Relaxed point defects in Ge15Si8 (Pm-3n)

Each is one defect in a periodic cell, named by the atoms that it adds and removes. Nearby atoms may have rearranged, and its site needn't be the most stable one. Unless it was free, the lattice is the bulk crystal's, which may come from another functional.

One Ge vacancy (Ge59Si32, charge +2), relaxed in r2SCAN+rVV10:
91
Lattice="10.4188 10.4188 0 10.4188 0 -10.4188 0 10.4188 -10.4188" pbc="T T T"
Si 18.888 18.915 -18.879
Ge 15.656 14.422 -18.83
Ge 15.62 16.886 -18.812
Si 12.331 12.269 -18.726
Ge 9.109 10.424 -17.61
Si 13.703 13.782 -17.597
Si 17.536 17.558 -17.541
Ge 11.572 10.411 -17.245
Ge 18.812 15.645 -16.862
Ge 12.429 15.683 -16.866
Ge 7.691 10.431 -15.629
Ge 17.016 12.473 -15.627
Ge 14.612 12.824 -15.631
Ge 14.348 18.8 -15.628
Ge 16.801 18.786 -15.627
Ge 18.811 15.644 -14.391
Ge 12.428 15.681 -14.391
Ge 11.572 10.408 -14.012
Si 13.684 7.044 -13.663
Si 7.116 7.138 -13.712
Si 7.132 13.708 -13.708
Si 17.596 13.718 -13.663
Si 13.703 13.782 -13.663
Si 13.686 17.583 -13.67
Ge 9.11 10.423 -13.648
Ge 10.413 5.2 -12.998
Ge 10.408 15.637 -13.001
Si 12.318 8.551 -12.531
Si 12.333 12.269 -12.534
Si 8.469 8.497 -12.376
Si 8.482 12.352 -12.377
Ge 15.656 14.422 -12.426
Ge 15.619 16.886 -12.443
Si 18.93 12.354 -12.311
Si 12.348 18.913 -12.281
Ge 10.422 7.283 -11.716
Ge 10.439 13.553 -11.723
Ge 10.44 3.172 -11.599
Ge 10.422 17.666 -11.597
Ge 13.559 9.181 -10.53
Ge 13.57 11.637 -10.534
Ge 5.19 7.837 -10.405
Ge 15.609 7.835 -10.433
Ge 7.24 9.199 -10.441
Ge 17.657 9.199 -10.395
Ge 7.246 11.658 -10.436
Ge 17.665 11.658 -10.4
Ge 5.202 12.999 -10.404
Ge 15.622 12.999 -10.434
Ge 3.139 9.181 -10.306
Ge 3.151 11.636 -10.306
Ge 10.424 7.248 -9.239
Ge 10.441 13.591 -9.241
Ge 10.439 3.135 -9.118
Ge 10.423 17.702 -9.119
Si 12.351 8.497 -8.555
Si 12.363 12.331 -8.565
Si 8.483 1.934 -8.46
Si 8.5 8.498 -8.53
Si 8.513 12.355 -8.526
Ge 5.214 3.956 -8.394
Ge 5.221 6.422 -8.408
Si 1.901 8.551 -8.305
Ge 10.411 5.219 -7.838
Ge 10.415 15.619 -7.838
Ge 9.219 10.425 -7.3
Ge 11.677 10.417 -7.289
Si 3.269 7.046 -7.174
Si 7.158 7.136 -7.166
Si 13.686 7.167 -7.168
Si 7.178 13.719 -7.173
Si 13.701 13.66 -7.163
Si 7.132 3.292 -7.129
Ge 2.012 5.139 -6.447
Ge 8.388 5.213 -6.444
Ge 3.948 2.029 -5.211
Ge 6.399 2.062 -5.21
Ge 4.149 8.047 -5.208
Ge 6.568 8.387 -5.208
Ge 7.934 10.425 -5.209
Ge 12.992 10.412 -5.209
Ge 2.01 5.138 -3.973
Ge 8.386 5.211 -3.973
Si 3.28 3.24 -3.259
Si 7.156 7.135 -3.251
Ge 9.217 10.424 -3.118
Ge 11.676 10.414 -3.129
Ge 5.211 3.952 -2.025
Ge 5.219 6.419 -2.012
Si 1.943 1.911 -1.857
Si 8.498 8.497 -1.887

One Ge vacancy (Ge59Si32, charge -2, atomic moments summing to 1.1 μB), loosely relaxed in r2SCAN+rVV10:
91
Lattice="10.4188 10.4188 0 10.4188 0 -10.4188 0 10.4188 -10.4188" pbc="T T T"
Si 18.877 18.916 -18.904
Si 12.318 12.257 -18.792
Ge 15.629 14.358 -18.759
Ge 15.611 16.839 -18.809
Ge 9.151 10.424 -17.661
Si 17.534 17.55 -17.556
Si 13.747 13.57 -17.471
Ge 11.616 10.408 -17.303
Ge 12.486 15.553 -16.863
Ge 18.817 15.642 -16.865
Ge 7.756 10.427 -15.629
Ge 14.455 12.073 -15.637
Ge 16.911 12.459 -15.629
Ge 14.357 18.771 -15.628
Ge 16.825 18.788 -15.627
Ge 12.486 15.55 -14.395
Ge 18.816 15.641 -14.388
Ge 11.601 10.399 -13.944
Si 13.732 7.253 -13.779
Si 13.746 13.564 -13.794
Si 7.113 7.13 -13.698
Si 7.125 13.718 -13.695
Si 17.595 13.701 -13.699
Si 13.68 17.519 -13.689
Ge 9.14 10.422 -13.592
Ge 10.44 5.229 -13.019
Ge 10.441 15.61 -13.022
Si 12.305 8.561 -12.462
Si 12.317 12.253 -12.469
Ge 15.625 14.356 -12.501
Si 8.465 12.356 -12.355
Ge 15.61 16.837 -12.446
Si 8.456 8.494 -12.348
Si 18.931 12.359 -12.336
Si 12.355 18.894 -12.326
Ge 10.418 7.282 -11.681
Ge 10.435 13.552 -11.689
Ge 10.437 3.186 -11.632
Ge 10.424 17.656 -11.635
Ge 13.561 9.176 -10.479
Ge 13.567 11.646 -10.482
Ge 5.186 7.81 -10.403
Ge 15.605 7.81 -10.433
Ge 3.141 9.174 -10.357
Ge 7.232 9.192 -10.412
Ge 17.651 9.191 -10.422
Ge 3.148 11.644 -10.359
Ge 7.236 11.666 -10.414
Ge 17.655 11.665 -10.423
Ge 5.196 13.028 -10.4
Ge 15.615 13.029 -10.439
Ge 10.434 3.135 -9.151
Ge 10.426 7.239 -9.201
Ge 10.439 13.606 -9.208
Ge 10.419 17.704 -9.154
Si 8.468 1.935 -8.481
Si 8.505 8.5 -8.501
Si 12.357 8.476 -8.511
Si 8.515 12.361 -8.502
Si 12.366 12.355 -8.52
Ge 5.206 4.001 -8.396
Si 1.886 8.565 -8.372
Ge 5.2 6.483 -8.342
Ge 10.442 5.193 -7.816
Ge 10.441 15.65 -7.819
Ge 9.216 10.431 -7.264
Ge 11.681 10.417 -7.272
Si 7.127 3.301 -7.142
Si 13.682 7.103 -7.148
Si 7.162 7.154 -7.131
Si 3.313 7.255 -7.06
Si 7.177 13.704 -7.139
Si 13.698 13.726 -7.148
Ge 8.396 5.215 -6.446
Ge 2.068 5.272 -6.446
Ge 3.955 2.061 -5.211
Ge 6.421 2.058 -5.21
Ge 6.478 8.404 -5.208
Ge 4.009 8.743 -5.21
Ge 7.877 10.434 -5.209
Ge 13.026 10.414 -5.21
Ge 8.395 5.214 -3.971
Ge 2.068 5.27 -3.976
Si 3.278 3.307 -3.273
Si 7.16 7.153 -3.285
Ge 9.214 10.428 -3.155
Ge 11.68 10.416 -3.148
Ge 5.198 6.48 -2.075
Ge 5.204 4 -2.023
Si 1.946 1.935 -1.901
Si 8.504 8.497 -1.916

One Ge vacancy (Ge59Si32, charge -4), loosely relaxed in r2SCAN+rVV10:
91
Lattice="10.4188 10.4188 0 10.4188 0 -10.4188 0 10.4188 -10.4188" pbc="T T T"
Si 12.293 12.436 -18.928
Si 18.898 18.956 -18.885
Ge 15.591 14.408 -18.763
Ge 15.567 16.886 -18.76
Ge 9.182 10.498 -17.674
Ge 11.661 10.476 -17.669
Si 13.63 13.772 -17.512
Si 17.529 17.589 -17.547
Ge 12.046 15.598 -16.959
Ge 18.786 15.659 -16.855
Ge 13.024 10.439 -15.622
Ge 7.81 10.463 -15.626
Ge 14.39 12.493 -15.624
Ge 16.867 12.478 -15.614
Ge 14.348 18.772 -15.642
Ge 16.83 18.839 -15.623
Ge 12.455 15.63 -14.449
Ge 18.804 15.66 -14.376
Si 7.125 7.172 -13.7
Si 13.689 7.154 -13.688
Si 7.158 13.743 -13.678
Si 13.701 13.721 -13.68
Si 17.567 13.722 -13.685
Si 13.68 17.553 -13.682
Ge 9.181 10.448 -13.579
Ge 11.658 10.432 -13.574
Ge 10.417 5.23 -12.986
Ge 10.42 15.649 -13.028
Ge 15.636 14.411 -12.437
Ge 15.62 16.888 -12.444
Si 8.489 8.512 -12.34
Si 12.327 8.492 -12.338
Si 8.493 12.379 -12.331
Si 12.359 12.357 -12.321
Si 18.931 12.388 -12.337
Si 12.344 18.918 -12.332
Ge 10.438 3.191 -11.572
Ge 10.401 7.272 -11.574
Ge 10.43 13.616 -11.639
Ge 10.406 17.683 -11.638
Ge 5.209 7.832 -10.396
Ge 15.607 7.838 -10.389
Ge 3.171 9.201 -10.403
Ge 7.26 9.201 -10.397
Ge 13.548 9.164 -10.38
Ge 17.651 9.235 -10.393
Ge 13.606 11.646 -10.397
Ge 3.157 11.678 -10.396
Ge 7.244 11.678 -10.404
Ge 17.711 11.717 -10.377
Ge 5.208 13.048 -10.396
Ge 15.65 13.042 -10.39
Ge 10.427 13.596 -9.16
Ge 10.411 17.701 -9.159
Ge 10.467 3.594 -9.064
Ge 10.374 6.872 -9.068
Si 8.603 2.065 -8.499
Si 8.545 8.445 -8.51
Si 12.24 8.395 -8.5
Si 1.929 8.519 -8.466
Si 12.359 12.343 -8.469
Si 8.49 12.359 -8.468
Ge 5.275 3.997 -8.342
Ge 5.249 6.474 -8.346
Ge 10.42 15.649 -7.796
Ge 9.179 10.404 -7.254
Ge 11.656 10.382 -7.257
Si 7.262 3.409 -7.101
Si 13.576 7.047 -7.102
Si 7.212 7.106 -7.092
Si 3.291 7.158 -7.131
Si 7.13 13.722 -7.131
Si 13.731 13.71 -7.133
Ge 8.793 5.277 -6.537
Ge 2.055 5.221 -6.438
Ge 4.007 2.044 -5.206
Ge 6.489 2.106 -5.219
Ge 3.974 8.401 -5.196
Ge 6.452 8.386 -5.204
Ge 7.817 10.44 -5.202
Ge 13.03 10.417 -5.209
Ge 2.031 5.217 -3.959
Ge 8.384 5.248 -4.025
Si 3.293 3.288 -3.281
Si 7.137 7.159 -3.259
Ge 9.18 10.447 -3.154
Ge 11.657 10.43 -3.161
Ge 5.216 3.991 -2.024
Ge 5.2 6.468 -2.019
Si 1.929 1.947 -1.921
Si 8.478 8.523 -1.899

One Ge vacancy (Ge59Si32, charge +1, atomic moments summing to 0.5 μB), relaxed in r2SCAN+rVV10:
91
Lattice="10.4188 10.4188 0 10.4188 0 -10.4188 0 10.4188 -10.4188" pbc="T T T"
Si 18.878 18.914 -18.885
Ge 15.646 14.395 -18.8
Ge 15.615 16.865 -18.812
Si 12.326 12.276 -18.738
Ge 9.094 10.425 -17.619
Si 13.725 13.703 -17.539
Si 17.531 17.551 -17.545
Ge 11.551 10.416 -17.267
Ge 12.451 15.635 -16.864
Ge 18.814 15.643 -16.863
Ge 7.684 10.429 -15.628
Ge 14.565 12.523 -15.631
Ge 17.004 12.475 -15.628
Ge 14.343 18.787 -15.628
Ge 16.798 18.779 -15.626
Ge 12.449 15.633 -14.395
Ge 18.812 15.642 -14.391
Ge 11.55 10.414 -13.99
Si 7.111 7.131 -13.707
Si 13.7 7.108 -13.695
Si 7.129 13.716 -13.706
Si 13.723 13.702 -13.721
Si 17.598 13.711 -13.671
Si 13.682 17.559 -13.675
Ge 9.094 10.423 -13.637
Ge 10.421 5.211 -13.005
Ge 10.424 15.63 -13.006
Si 12.309 8.559 -12.518
Si 12.326 12.276 -12.521
Ge 15.644 14.393 -12.457
Si 8.458 8.494 -12.369
Si 8.472 12.356 -12.372
Ge 15.612 16.864 -12.443
Si 18.932 12.358 -12.316
Si 12.353 18.907 -12.292
Ge 10.417 7.288 -11.712
Ge 10.433 13.553 -11.713
Ge 10.439 3.179 -11.606
Ge 10.426 17.663 -11.603
Ge 13.559 9.184 -10.519
Ge 13.566 11.642 -10.527
Ge 5.187 7.829 -10.405
Ge 15.606 7.828 -10.432
Ge 7.234 9.199 -10.433
Ge 17.653 9.199 -10.403
Ge 7.24 11.662 -10.43
Ge 17.66 11.662 -10.407
Ge 5.199 13.013 -10.399
Ge 15.618 13.013 -10.439
Ge 3.139 9.185 -10.319
Ge 3.147 11.642 -10.315
Ge 10.428 7.245 -9.234
Ge 10.441 13.598 -9.233
Ge 10.434 3.135 -9.126
Ge 10.419 17.707 -9.123
Si 12.365 12.34 -8.557
Si 8.473 1.938 -8.465
Si 8.508 8.503 -8.529
Si 12.356 8.489 -8.546
Si 8.515 12.359 -8.522
Ge 5.21 3.971 -8.396
Ge 5.216 6.442 -8.389
Si 1.894 8.56 -8.319
Ge 10.426 5.212 -7.832
Ge 10.423 15.63 -7.831
Ge 9.229 10.428 -7.295
Ge 11.685 10.417 -7.289
Si 7.167 7.144 -7.165
Si 13.683 7.143 -7.163
Si 7.181 13.713 -7.166
Si 13.698 13.683 -7.161
Si 7.129 3.301 -7.13
Si 3.283 7.109 -7.143
Ge 2.028 5.182 -6.445
Ge 8.394 5.217 -6.444
Ge 3.942 2.044 -5.211
Ge 6.395 2.068 -5.21
Ge 4.157 8.226 -5.209
Ge 6.595 8.401 -5.209
Ge 7.942 10.446 -5.209
Ge 13.001 10.413 -5.21
Ge 2.027 5.181 -3.975
Ge 8.392 5.215 -3.971
Si 3.278 3.264 -3.26
Si 7.165 7.144 -3.253
Ge 9.226 10.427 -3.123
Ge 11.683 10.415 -3.13
Ge 5.209 3.969 -2.023
Ge 5.215 6.44 -2.03
Si 1.945 1.921 -1.865
Si 8.507 8.502 -1.888

One Ge vacancy (Ge59Si32, charge +3, atomic moments summing to 0.4 μB), relaxed in r2SCAN+rVV10:
91
Lattice="10.4188 10.4188 0 10.4188 0 -10.4188 0 10.4188 -10.4188" pbc="T T T"
Si 18.911 18.899 -18.913
Si 12.412 12.266 -18.829
Ge 15.643 14.419 -18.811
Ge 15.641 16.877 -18.808
Ge 9.195 10.37 -17.617
Ge 11.64 10.357 -17.618
Si 13.713 13.742 -17.551
Si 17.556 17.566 -17.546
Ge 18.802 15.629 -16.886
Ge 12.503 15.662 -16.782
Ge 7.803 10.418 -15.598
Ge 13.03 10.407 -15.599
Ge 14.387 12.449 -15.626
Ge 16.859 12.451 -15.649
Ge 14.385 18.808 -15.62
Ge 16.848 18.805 -15.623
Ge 18.766 15.641 -14.428
Ge 12.46 15.624 -14.327
Si 7.115 7.143 -13.699
Si 13.71 7.129 -13.702
Si 7.148 13.697 -13.676
Si 13.699 13.689 -13.691
Si 17.52 13.716 -13.721
Si 13.696 17.565 -13.685
Ge 9.186 10.417 -13.577
Ge 11.646 10.406 -13.578
Ge 10.42 5.256 -13.145
Ge 10.422 15.622 -12.986
Ge 15.619 14.407 -12.453
Si 8.474 8.485 -12.353
Si 12.356 8.475 -12.362
Si 18.819 12.316 -12.384
Ge 15.617 16.87 -12.444
Si 8.494 12.342 -12.339
Si 12.356 12.329 -12.342
Si 12.335 18.902 -12.343
Ge 10.423 3.088 -12.077
Ge 10.415 7.239 -11.695
Ge 10.428 13.577 -11.645
Ge 10.409 17.667 -11.641
Ge 5.207 7.834 -10.415
Ge 15.621 7.827 -10.414
Ge 3.154 9.177 -10.413
Ge 7.249 9.183 -10.422
Ge 13.585 9.17 -10.426
Ge 17.673 9.19 -10.41
Ge 7.242 11.645 -10.414
Ge 13.602 11.633 -10.42
Ge 3.173 11.655 -10.401
Ge 17.665 11.664 -10.389
Ge 5.216 13.037 -10.416
Ge 15.631 13.036 -10.422
Ge 10.419 7.225 -9.232
Ge 10.424 13.583 -9.185
Ge 10.413 17.654 -9.179
Si 1.921 8.467 -8.489
Si 8.491 8.479 -8.499
Si 12.35 8.466 -8.493
Si 8.493 12.345 -8.494
Si 12.357 12.333 -8.499
Si 8.434 1.868 -8.403
Ge 5.209 3.996 -8.398
Ge 5.199 6.457 -8.393
Ge 10.42 15.618 -7.82
Ge 10.419 5.378 -7.597
Ge 9.194 10.414 -7.26
Ge 11.653 10.403 -7.263
Si 13.713 13.692 -7.155
Si 7.128 3.329 -7.13
Si 3.278 7.136 -7.141
Si 13.721 7.15 -7.143
Si 7.118 7.156 -7.136
Si 7.143 13.702 -7.149
Ge 2.044 5.199 -6.478
Ge 8.331 5.239 -6.363
Ge 3.996 2.027 -5.236
Ge 6.461 2.04 -5.2
Ge 3.975 8.379 -5.213
Ge 6.44 8.39 -5.203
Ge 7.815 10.423 -5.23
Ge 13.024 10.415 -5.235
Ge 2.071 5.206 -4.019
Ge 8.38 5.214 -3.902
Si 3.329 3.288 -3.31
Si 7.129 7.154 -3.271
Ge 9.183 10.404 -3.194
Ge 11.657 10.391 -3.197
Si 2.02 1.884 -1.974
Ge 5.223 3.986 -2.029
Ge 5.208 6.451 -2.027
Si 8.489 8.498 -1.919

One Ge vacancy (Ge59Si32, charge -1, atomic moments summing to 0.6 μB), loosely relaxed in r2SCAN+rVV10:
91
Lattice="10.4188 10.4188 0 10.4188 0 -10.4188 0 10.4188 -10.4188" pbc="T T T"
Si 18.866 18.902 -18.902
Ge 15.605 16.831 -18.816
Si 12.325 12.252 -18.731
Ge 15.624 14.35 -18.747
Ge 9.079 10.413 -17.637
Si 17.525 17.537 -17.555
Si 13.761 13.563 -17.425
Ge 11.523 10.365 -17.301
Ge 12.485 15.558 -16.856
Ge 18.818 15.638 -16.859
Ge 7.684 10.427 -15.624
Ge 14.5 12.085 -15.587
Ge 16.945 12.457 -15.618
Ge 14.346 18.769 -15.63
Ge 16.804 18.768 -15.628
Ge 12.479 15.57 -14.391
Ge 18.823 15.641 -14.383
Ge 11.525 10.451 -13.961
Si 13.749 7.26 -13.825
Si 13.764 13.603 -13.788
Si 7.113 7.126 -13.7
Si 7.119 13.729 -13.692
Si 17.606 13.704 -13.685
Si 13.682 17.529 -13.681
Ge 9.08 10.434 -13.614
Ge 10.45 5.232 -13.017
Ge 10.436 15.617 -13.02
Si 12.314 8.578 -12.53
Si 12.324 12.298 -12.494
Ge 15.641 14.366 -12.485
Si 8.453 8.497 -12.357
Si 8.457 12.367 -12.354
Ge 15.612 16.844 -12.442
Si 18.941 12.362 -12.324
Si 12.356 18.898 -12.313
Ge 10.428 7.303 -11.71
Ge 10.426 13.56 -11.69
Ge 10.446 3.189 -11.615
Ge 10.423 17.659 -11.629
Ge 13.554 9.183 -10.513
Ge 13.564 11.648 -10.506
Ge 5.189 7.815 -10.401
Ge 15.598 7.809 -10.444
Ge 7.233 9.197 -10.419
Ge 17.646 9.189 -10.421
Ge 7.23 11.67 -10.414
Ge 17.66 11.659 -10.417
Ge 5.187 13.029 -10.388
Ge 15.621 13.021 -10.44
Ge 3.136 9.172 -10.336
Ge 3.139 11.638 -10.324
Ge 10.437 7.239 -9.225
Ge 10.438 13.601 -9.211
Ge 10.444 3.121 -9.13
Ge 10.413 17.696 -9.148
Si 8.468 1.935 -8.473
Si 8.518 8.5 -8.516
Si 12.364 8.479 -8.531
Si 8.514 12.358 -8.504
Si 12.369 12.35 -8.535
Ge 5.211 3.991 -8.398
Ge 5.217 6.467 -8.357
Si 1.896 8.521 -8.347
Ge 10.45 5.193 -7.824
Ge 10.438 15.64 -7.817
Ge 9.231 10.428 -7.275
Ge 11.692 10.415 -7.28
Si 13.68 7.105 -7.155
Si 13.7 13.715 -7.157
Si 7.13 3.303 -7.136
Si 7.179 7.149 -7.148
Si 3.334 7.213 -7.067
Si 7.181 13.7 -7.136
Ge 2.065 5.251 -6.451
Ge 8.406 5.214 -6.447
Ge 4.075 8.717 -5.262
Ge 3.941 2.066 -5.207
Ge 6.399 2.077 -5.204
Ge 6.527 8.401 -5.22
Ge 7.91 10.435 -5.21
Ge 13.022 10.414 -5.208
Ge 8.396 5.217 -3.974
Ge 2.068 5.269 -3.985
Si 3.274 3.306 -3.264
Si 7.166 7.155 -3.283
Ge 9.227 10.432 -3.144
Ge 11.687 10.419 -3.138
Ge 5.197 6.487 -2.086
Ge 5.197 4.005 -2.015
Si 1.95 1.933 -1.881
Si 8.505 8.503 -1.911

One Ge vacancy (Ge59Si32, charge -3, atomic moments summing to 0.6 μB), loosely relaxed in r2SCAN+rVV10:
91
Lattice="10.4188 10.4188 0 10.4188 0 -10.4188 0 10.4188 -10.4188" pbc="T T T"
Si 12.227 12.501 -18.932
Si 18.898 18.954 -18.886
Ge 15.562 14.425 -18.755
Ge 15.575 16.898 -18.763
Ge 9.174 10.491 -17.673
Ge 11.649 10.5 -17.682
Si 13.561 13.837 -17.511
Si 17.532 17.591 -17.545
Ge 12.064 15.72 -16.884
Ge 18.778 15.652 -16.865
Ge 7.815 10.458 -15.62
Ge 13.029 10.455 -15.638
Ge 14.355 12.528 -15.639
Ge 16.839 12.468 -15.631
Ge 14.366 18.797 -15.612
Ge 16.842 18.837 -15.615
Ge 12.45 15.659 -14.395
Ge 18.797 15.654 -14.392
Si 7.131 7.167 -13.695
Si 13.705 7.158 -13.708
Si 7.147 13.723 -13.654
Si 13.694 13.736 -13.676
Si 17.552 13.719 -13.706
Si 13.69 17.574 -13.656
Ge 9.186 10.446 -13.577
Ge 11.661 10.441 -13.588
Ge 10.419 5.227 -13.026
Ge 10.419 15.645 -12.988
Si 12.345 8.5 -12.362
Si 18.909 12.375 -12.363
Ge 15.636 14.418 -12.44
Ge 15.631 16.893 -12.428
Si 8.505 8.504 -12.343
Si 8.489 12.363 -12.312
Si 12.355 12.361 -12.326
Si 12.345 18.933 -12.312
Ge 10.411 3.19 -11.626
Ge 10.429 7.262 -11.621
Ge 10.424 13.604 -11.622
Ge 10.411 17.689 -11.625
Ge 5.227 7.84 -10.377
Ge 15.611 7.836 -10.398
Ge 3.182 9.224 -10.387
Ge 7.297 9.171 -10.381
Ge 13.568 9.182 -10.409
Ge 17.654 9.222 -10.399
Ge 3.125 11.707 -10.381
Ge 7.236 11.654 -10.387
Ge 13.605 11.658 -10.404
Ge 17.689 11.699 -10.408
Ge 5.193 13.041 -10.379
Ge 15.646 13.047 -10.399
Ge 10.423 13.592 -9.15
Ge 10.416 17.706 -9.153
Ge 10.351 3.584 -9.14
Ge 10.489 6.879 -9.132
Si 8.544 2.03 -8.51
Si 8.61 8.381 -8.509
Si 12.298 8.432 -8.51
Si 1.933 8.532 -8.462
Si 8.486 12.347 -8.462
Si 12.362 12.345 -8.472
Ge 5.268 3.986 -8.345
Ge 5.275 6.459 -8.335
Ge 10.419 15.65 -7.797
Ge 9.193 10.381 -7.261
Ge 11.667 10.39 -7.255
Si 7.228 3.352 -7.093
Si 7.278 7.041 -7.089
Si 13.614 7.114 -7.094
Si 3.305 7.163 -7.137
Si 7.112 13.718 -7.138
Si 13.729 13.708 -7.132
Ge 8.777 5.162 -6.457
Ge 2.061 5.226 -6.45
Ge 3.996 2.046 -5.199
Ge 6.473 2.085 -5.192
Ge 3.999 8.413 -5.212
Ge 6.484 8.351 -5.218
Ge 7.808 10.424 -5.218
Ge 13.026 10.424 -5.201
Ge 2.041 5.223 -3.976
Ge 8.387 5.22 -3.971
Si 3.288 3.294 -3.277
Si 7.143 7.144 -3.254
Ge 9.175 10.436 -3.169
Ge 11.651 10.431 -3.159
Ge 5.206 3.987 -2.009
Ge 5.202 6.462 -2.021
Si 1.918 1.951 -1.926
Si 8.482 8.517 -1.903

One Si vacancy (Ge60Si31, charge +2), relaxed in r2SCAN+rVV10:
91
Lattice="10.4188 10.4188 0 10.4188 0 -10.4188 0 10.4188 -10.4188" pbc="T T T"
Si 18.91 18.907 -18.918
Ge 15.64 14.42 -18.812
Ge 15.635 16.886 -18.812
Ge 9.187 10.418 -17.666
Ge 11.686 10.448 -17.685
Si 17.563 17.563 -17.554
Si 13.735 13.709 -17.517
Ge 18.803 15.63 -16.865
Ge 12.444 15.624 -16.838
Ge 7.812 10.428 -15.609
Ge 13.047 10.42 -15.623
Ge 14.426 12.426 -15.604
Ge 16.891 12.447 -15.622
Ge 14.39 18.799 -15.634
Ge 16.859 18.807 -15.628
Ge 12.444 15.628 -14.371
Ge 18.796 15.632 -14.394
Si 7.134 7.142 -13.704
Si 13.697 7.139 -13.707
Si 7.136 13.698 -13.69
Si 13.702 13.702 -13.702
Si 17.561 13.707 -13.695
Si 13.699 17.558 -13.702
Ge 9.175 10.426 -13.58
Ge 11.636 10.417 -13.598
Ge 10.425 5.232 -13.041
Ge 10.411 15.62 -13.006
Ge 15.634 14.395 -12.459
Ge 15.626 16.861 -12.461
Si 12.347 8.49 -12.362
Si 12.348 12.338 -12.352
Si 18.898 12.344 -12.352
Si 12.34 18.903 -12.358
Si 8.484 8.493 -12.349
Si 8.484 12.352 -12.339
Ge 10.408 3.183 -11.683
Ge 10.416 7.255 -11.671
Ge 10.416 17.667 -11.653
Ge 10.418 13.585 -11.646
Ge 5.227 7.805 -10.419
Ge 15.618 7.828 -10.43
Ge 3.171 9.156 -10.421
Ge 7.254 9.177 -10.416
Ge 13.584 9.18 -10.422
Ge 17.664 9.188 -10.425
Ge 3.185 11.647 -10.431
Ge 7.243 11.636 -10.409
Ge 13.589 11.646 -10.42
Ge 17.649 11.649 -10.433
Ge 5.22 13.044 -10.413
Ge 15.626 13.026 -10.425
Ge 10.339 3.211 -9.204
Ge 10.425 7.243 -9.209
Ge 10.421 13.59 -9.181
Ge 10.416 17.66 -9.186
Si 8.463 1.895 -8.49
Si 1.929 8.486 -8.509
Si 8.5 8.484 -8.494
Si 12.345 8.475 -8.488
Si 12.35 12.34 -8.491
Si 8.487 12.352 -8.485
Ge 5.211 3.971 -8.388
Ge 5.204 6.442 -8.384
Ge 10.424 5.223 -7.788
Ge 10.418 15.625 -7.814
Ge 9.191 10.419 -7.254
Ge 11.655 10.41 -7.248
Si 7.139 3.289 -7.139
Si 3.277 7.142 -7.137
Si 7.139 7.137 -7.139
Si 13.706 7.127 -7.145
Si 7.14 13.7 -7.13
Si 13.705 13.695 -7.136
Ge 2.031 5.207 -6.451
Ge 8.376 5.208 -6.425
Ge 3.98 2.029 -5.209
Ge 6.449 2.036 -5.208
Ge 3.988 8.379 -5.218
Ge 6.455 8.382 -5.213
Ge 7.83 10.415 -5.216
Ge 13.026 10.41 -5.216
Ge 2.038 5.208 -3.983
Ge 8.381 5.209 -3.955
Si 3.287 3.278 -3.28
Si 7.137 7.142 -3.281
Ge 9.185 10.419 -3.17
Ge 11.654 10.411 -3.179
Ge 5.208 3.991 -2.036
Ge 5.203 6.46 -2.04
Si 1.906 1.93 -1.934
Si 8.491 8.492 -1.927

One Si vacancy (Ge60Si31, charge -2), loosely relaxed in r2SCAN+rVV10:
91
Lattice="10.4188 10.4188 0 10.4188 0 -10.4188 0 10.4188 -10.4188" pbc="T T T"
Si 18.897 18.911 -18.917
Ge 15.658 14.443 -18.821
Ge 15.637 16.896 -18.814
Ge 11.688 10.599 -18.106
Si 13.548 13.652 -17.947
Ge 9.199 10.416 -17.691
Si 17.557 17.565 -17.549
Ge 12.464 15.616 -16.934
Ge 18.812 15.635 -16.85
Ge 12.943 10.465 -15.881
Ge 14.324 12.517 -15.873
Ge 16.832 12.472 -15.668
Ge 7.816 10.421 -15.649
Ge 14.378 18.801 -15.624
Ge 16.854 18.8 -15.621
Ge 12.454 15.625 -14.453
Ge 18.824 15.615 -14.366
Si 13.706 13.678 -13.828
Si 7.138 7.128 -13.702
Si 13.689 7.142 -13.729
Ge 11.648 10.419 -13.73
Si 7.139 13.71 -13.677
Si 17.572 13.678 -13.706
Si 13.69 17.54 -13.701
Ge 9.175 10.423 -13.607
Ge 10.426 15.633 -13.053
Ge 10.428 5.165 -12.94
Ge 15.614 14.36 -12.513
Ge 15.624 16.833 -12.472
Si 8.483 8.497 -12.351
Si 12.33 8.512 -12.411
Si 12.365 12.327 -12.437
Si 8.505 12.35 -12.354
Si 18.94 12.377 -12.304
Si 12.371 18.885 -12.312
Ge 10.416 7.264 -11.659
Ge 10.448 13.587 -11.688
Ge 10.411 17.656 -11.662
Ge 10.44 3.172 -11.447
Ge 13.567 9.19 -10.456
Ge 13.579 11.656 -10.463
Ge 5.212 7.768 -10.42
Ge 15.614 7.842 -10.436
Ge 3.217 9.16 -10.386
Ge 7.241 9.18 -10.419
Ge 17.662 9.204 -10.424
Ge 7.261 11.657 -10.423
Ge 17.671 11.679 -10.397
Ge 5.224 13.009 -10.386
Ge 15.623 13.03 -10.439
Ge 3.123 11.675 -9.876
Ge 10.414 7.252 -9.182
Ge 10.443 13.582 -9.199
Ge 10.394 17.636 -9.193
Ge 10.644 3.02 -8.894
Si 8.496 1.944 -8.455
Si 1.916 8.417 -8.521
Si 8.484 8.499 -8.488
Si 12.349 8.496 -8.501
Si 12.367 12.328 -8.495
Si 8.508 12.353 -8.492
Ge 5.21 3.955 -8.372
Ge 5.207 6.422 -8.368
Ge 10.386 5.22 -7.795
Ge 10.421 15.613 -7.81
Si 13.703 7.15 -7.156
Ge 9.194 10.426 -7.245
Ge 11.667 10.409 -7.221
Si 7.154 13.721 -7.154
Si 7.133 3.28 -7.119
Si 3.26 7.098 -7.145
Si 7.122 7.152 -7.126
Si 13.71 13.67 -7.105
Ge 2.028 5.171 -6.412
Ge 8.359 5.226 -6.425
Ge 3.927 8.418 -5.258
Ge 6.444 2.041 -5.182
Ge 6.418 8.417 -5.212
Ge 7.822 10.455 -5.201
Ge 3.967 2.039 -5.136
Ge 13.011 10.421 -5.146
Ge 8.364 5.225 -3.963
Ge 2.036 5.161 -3.918
Si 7.124 7.166 -3.287
Si 3.273 3.229 -3.15
Ge 9.21 10.455 -3.145
Ge 11.698 10.45 -3.048
Ge 5.195 6.462 -2.051
Ge 5.229 3.983 -1.993
Si 8.492 8.508 -1.93
Si 1.98 1.898 -1.638
